Relaxed crystal structures

Ni5Rh2O8 (Immm), relaxed in r2SCAN+U:
{"group": "Immm", "cell": {"a": 5.964, "b": 5.896, "c": 8.46}, "sites": [["Rh", "2a", 0, 0, 0], ["Rh", "2b", 0, 0.5, 0.5], ["Ni", "2d", 0.5, 0, 0.5], ["Ni", "8k", 0.25, 0.25, 0.25], ["O", "4i", 0, 0, 0.2401], ["O", "4j", 0.5, 0, 0.2486], ["O", "8n", 0.2427, 0.2392, 0]]}

NiCr2O4 (R-3m), relaxed in r2SCAN+U:
{"group": "R-3m", "cell": {"a": 5.853, "c": 14.623}, "sites": [["Ni", "6c", 0, 0, 0.1279], ["Cr", "3b", 0, 0, 0.5], ["Cr", "9e", 0.5, 0, 0], ["O", "6c", 0, 0, 0.2621], ["O", "18h", 0.1812, 0.8188, 0.0795]]}

NiCr2O4 (P43212), relaxed in r2SCAN+U:
{"group": "P4_32_12", "cell": {"a": 8.429, "c": 8.108}, "sites": [["Ni", "8b", 0.0013, 0.2528, 0.387], ["Cr", "4a", 0.1311, 0.1311, 0], ["Cr", "4a", 0.6162, 0.6162, 0], ["Cr", "8b", 0.1233, 0.6286, 0.499], ["O", "8b", 0.1036, 0.8617, 0.4935], ["O", "8b", 0.1051, 0.6477, 0.2528], ["O", "8b", 0.1144, 0.3684, 0.9918], ["O", "8b", 0.1205, 0.1388, 0.754]]}

Ni4FeO5 (I4/m), relaxed in r2SCAN:
{"group": "I4/m", "cell": {"a": 6.662, "c": 4.147}, "sites": [["Fe", "2a", 0, 0, 0], ["Ni", "8h", 0.198, 0.3984, 0], ["O", "2b", 0, 0, 0.5], ["O", "8h", 0.3069, 0.1034, 0]]}

Ni3MnO4 (I4/mmm), relaxed in r2SCANh:
{"group": "I4/mmm", "cell": {"a": 4.226, "c": 8.458}, "sites": [["Mn", "2a", 0, 0, 0], ["Ni", "2b", 0, 0, 0.5], ["Ni", "4d", 0, 0.5, 0.25], ["O", "4c", 0, 0.5, 0], ["O", "4e", 0, 0, 0.2587]]}
